Relaxed structures: YAs on Cd2SeTe(001)

The contact is strained to fit the semiconductor's face, in one or more orientations, and the learned potential PET-MAD chose the terminations. DFT then relaxed each cell, with the semiconductor's middle held.

A periodic cell with two interfaces (As21Cd32Se22Te16Y27), relaxed in r2SCAN:
118
Lattice="9.0005 0 0 0 9.0015 0 1.371 -1.4405 43.4816" pbc="T T T"
Cd 2.25 2.25 0
Cd 6.75 2.25 0
Cd 2.25 6.751 0
Cd 6.75 6.751 0
Te 4.5 2.25 1.693
Te 9 2.25 1.693
Te 4.5 6.751 1.693
Te 9 6.751 1.693
Cd 4.5 0 3.384
Cd 9 0 3.384
Cd 4.5 4.501 3.384
Cd 9 4.501 3.384
Se 2.25 0 4.854
Se 6.75 0 4.854
Se 2.25 4.501 4.854
Se 6.75 4.501 4.854
Cd 2.25 2.25 6.324
Cd 6.75 2.25 6.324
Cd 2.25 6.751 6.324
Cd 6.75 6.751 6.324
Te 4.489 2.363 7.997
Te 9.016 2.507 8.045
Te 9.02 6.759 8.029
Te 4.462 6.721 8.107
Cd 8.547 0.132 9.303
Cd 5.048 0.09 9.446
Cd 7.985 4.795 9.737
Cd 5.292 4.546 9.793
Se 6.888 -0.085 11.346
Y 6.947 2.699 11.844
Se 4.286 3.282 11.945
Se 9.183 4.305 12.062
Y 8.243 5.18 14.618
As 3.719 0.687 14.705
As 7.33 2.459 14.704
Y 4.632 3.415 14.722
As 5.559 6.116 14.664
Se 9.191 7.92 14.651
Y 6.402 -0.225 14.754
Y 1.087 1.647 14.838
Se 1.982 4.352 14.92
Y 2.923 7.036 14.931
As 6.468 -0.192 17.629
As 1.049 1.611 17.643
As 8.269 5.211 17.599
Y 3.768 0.723 17.702
Y 7.341 2.517 17.679
As 4.659 3.413 17.677
Y 5.578 6.1 17.675
As 2.858 7.017 17.71
Y 9.15 7.904 17.713
Y 1.965 4.315 17.779
Y 6.456 -0.19 20.594
As 3.759 0.711 20.622
Y 1.061 1.61 20.591
As 7.363 2.511 20.594
Y 4.662 3.413 20.613
As 1.956 4.311 20.636
Y 8.253 5.211 20.569
As 5.561 6.114 20.602
Y 2.868 7.019 20.638
As 9.16 7.912 20.585
As 1.063 1.617 23.531
Y 7.337 2.506 23.479
Y 1.977 4.329 23.491
As 8.263 5.214 23.51
Y 5.545 6.117 23.531
Y 9.165 7.913 23.458
As 6.468 -0.186 23.552
Y 3.779 0.705 23.55
As 4.65 3.409 23.574
As 2.855 7.016 23.601
Y 1.077 1.607 26.289
Y 8.216 5.225 26.285
Se 9.185 7.909 26.428
Y 6.46 -0.197 26.484
As 7.407 2.533 26.482
Y 4.671 3.429 26.515
Se 1.91 4.314 26.49
As 5.599 6.099 26.509
As 3.749 0.724 26.626
Y 2.935 7.027 26.597
Cd 7.006 2.629 29.174
Se 6.753 -0.21 29.304
Se 4.306 3.218 29.345
Se 2.672 7.2 29.374
Y 4.111 0.477 29.852
Cd 3.721 5.322 30.897
Cd 8.177 4.178 31.112
Cd 8.032 0.965 31.426
Te 1.631 0.783 32.312
Te 1.383 5.181 32.534
Te 5.989 5.454 32.543
Te 5.545 0.898 32.694
Cd 1.359 7.568 34.085
Cd 1.396 2.925 34.207
Cd 5.801 3.232 34.265
Cd 5.867 7.633 34.334
Se 8.114 3.046 35.663
Se 3.584 3.066 35.742
Se 3.558 7.552 35.691
Se 8.173 7.576 35.675
Cd 3.621 0.81 37.157
Cd 8.121 0.81 37.157
Cd 3.621 5.311 37.157
Cd 8.121 5.311 37.157
Te 1.371 0.81 38.85
Te 5.871 0.81 38.85
Te 1.371 5.311 38.85
Te 5.871 5.311 38.85
Cd 1.371 3.06 40.542
Cd 5.871 3.06 40.542
Cd 1.371 7.561 40.542
Cd 5.871 7.561 40.542
Se 3.621 3.06 42.011
Se 8.121 3.06 42.011
Se 3.621 7.561 42.011
Se 8.121 7.561 42.011

A periodic cell with two interfaces (As19Cd32Se22Te16Y24), relaxed in r2SCAN:
113
Lattice="9.0005 0 0 0 9.0015 0 0.597 -0.9643 40.5827" pbc="T T T"
Cd 2.25 2.25 0
Cd 6.75 2.25 0
Cd 2.25 6.751 0
Cd 6.75 6.751 0
Te 4.5 2.25 1.693
Te 9 2.25 1.693
Te 4.5 6.751 1.693
Te 9 6.751 1.693
Cd 4.5 0 3.385
Cd 9 0 3.385
Cd 4.5 4.501 3.385
Cd 9 4.501 3.385
Se 2.25 0 4.854
Se 6.75 0 4.854
Se 2.25 4.501 4.854
Se 6.75 4.501 4.854
Cd 2.25 2.25 6.324
Cd 6.75 2.25 6.324
Cd 2.25 6.751 6.324
Cd 6.75 6.751 6.324
Te 4.551 6.208 7.899
Te 8.978 2.325 7.978
Te 8.965 7.018 8.05
Te 4.518 2.093 8.26
Cd 4.455 8.531 9.34
Cd 8.999 4.616 9.54
Cd 0.557 0.182 9.734
Cd 4.625 4.205 10.383
Se 2.252 5.274 10.611
Se 7.159 4.434 11.612
Se 4.517 7.566 11.817
Se 1.37 1.307 11.914
Y 1.058 4.061 12.79
Y 7.053 7.016 12.926
Y 4 1.056 12.963
As 3.796 3.762 13.633
Se 6.783 0.799 13.676
As 0.715 6.778 13.66
Y 3.441 6.48 14.535
Y 0.493 0.452 14.603
Y 6.458 3.509 14.596
As 9.195 3.205 15.414
As 6.184 6.235 15.423
As 3.216 0.2 15.457
Y 2.934 2.962 16.338
Y 8.943 5.943 16.334
Y 5.937 -0.052 16.404
As 8.667 -0.321 17.224
As 5.675 2.686 17.208
As 2.676 5.693 17.19
Y 8.405 2.412 18.108
Y 5.39 5.409 18.125
Y 2.393 8.408 18.136
As 2.137 2.146 18.991
As 8.128 5.144 18.985
As 5.123 8.137 19.016
Y 4.862 1.87 19.878
Y 1.862 4.881 19.855
Y 7.865 7.876 19.866
As 7.595 1.601 20.779
As 4.58 4.598 20.793
As 1.586 7.597 20.801
Y 1.337 1.34 21.62
Y 7.318 4.331 21.596
Y 4.313 7.335 21.649
As 7.062 7.056 22.54
As 4.072 1.076 22.586
As 1.042 4.082 22.56
Y 6.807 0.775 23.4
Y 3.764 3.804 23.414
Y 0.791 6.824 23.411
As 0.564 0.571 24.324
Se 6.489 3.5 24.347
As 3.499 6.51 24.386
Y 6.216 6.294 25.046
Y 9.267 3.266 25.074
Y 3.341 0.285 25.259
Se 6.098 -0.124 26.11
Se 8.788 5.869 26.13
Se 2.842 3.048 26.253
Cd 8.799 -0.146 26.808
Cd 3.071 5.671 27.064
Se 2.272 8.162 27.604
Cd 7.713 5.687 28.688
Cd 2.757 1.445 28.927
Te 5.079 5.806 29.38
Te 5.383 1.42 29.57
Te 9.092 1.404 29.61
Te 1.127 5.671 29.887
Cd 5.094 8.162 31.2
Cd 5.045 3.573 31.268
Cd 0.582 8.108 31.266
Cd 0.486 3.521 31.508
Se 2.851 3.522 32.827
Se 7.325 8.02 32.768
Se 2.871 8.062 32.755
Se 7.229 3.558 32.869
Cd 2.847 1.286 34.259
Cd 7.347 1.286 34.259
Cd 2.847 5.787 34.259
Cd 7.347 5.787 34.259
Te 0.597 1.286 35.951
Te 5.097 1.286 35.951
Te 0.597 5.787 35.951
Te 5.097 5.787 35.951
Cd 0.597 3.536 37.643
Cd 5.097 3.536 37.643
Cd 0.597 8.037 37.643
Cd 5.097 8.037 37.643
Se 2.847 3.536 39.113
Se 7.347 3.536 39.113
Se 2.847 8.037 39.113
Se 7.347 8.037 39.113
